Relaxed surfaces of Cs3LuAs2 (Ibam)

Miller indices refer to the conventional cell with roughly a = 8.6 Å, b = 16.0 Å, c = 7.4 Å. A slab's termination, or an adsorbate's site, needn't be the most stable one. Unless it was free, the lattice is the bulk crystal's, which may come from another functional.

A (010) slab (8 As, 12 Cs and 4 Lu atoms), relaxed in r2SCAN:
24
Lattice="7.3038 0 0 0 8.6582 0 0 0 30.4265" pbc="T T F"
Cs 3.652 2.582 8.174
Cs 0 6.076 8.174
As 0 2.84 9.72
As 3.652 5.819 9.72
Cs 1.826 0 11.112
Cs 5.478 0 11.112
Lu 1.826 4.329 11.212
Lu 5.478 4.329 11.212
As 3.652 2.777 12.645
As 0 5.881 12.645
Cs 0 2.38 14.171
Cs 3.652 6.278 14.171
Cs 3.652 1.949 16.255
Cs 0 6.71 16.255
As 0 1.552 17.782
As 3.652 7.106 17.782
Lu 1.826 0 19.215
Lu 5.478 0 19.215
Cs 1.826 4.329 19.315
Cs 5.478 4.329 19.315
As 3.652 1.489 20.706
As 0 7.169 20.706
Cs 0 1.747 22.252
Cs 3.652 6.911 22.252

A (110) slab (8 As, 12 Cs and 4 Lu atoms), relaxed in r2SCAN:
24
Lattice="7.3038 0 0 3.6519 9.1511 0 0 0 31.6362" pbc="T T F"
Cs 5.688 7.052 8.433
Cs 7.117 1.455 8.994
As 3.609 0.537 9.991
As 3.691 7.177 11.303
Cs 7.451 5.632 11.815
Lu 1.827 0.017 12.048
Lu 9.107 9.114 11.994
Cs 3.69 3.553 12.085
As 7.26 2.013 12.623
As 7.319 8.566 14.068
Cs 3.667 7.397 15.074
Cs 5.477 2.03 15.822
Cs 1.827 2.066 15.815
Cs 7.289 5.85 16.562
As 3.637 4.681 17.568
As 7.347 2.083 19.013
Cs 3.614 0.543 19.551
Lu 1.848 4.133 19.642
Lu 5.477 4.079 19.588
Cs 3.504 7.615 19.821
As 7.265 6.07 20.333
As 3.694 3.559 21.645
Cs 7.49 2.641 22.643
Cs 5.268 6.195 23.203
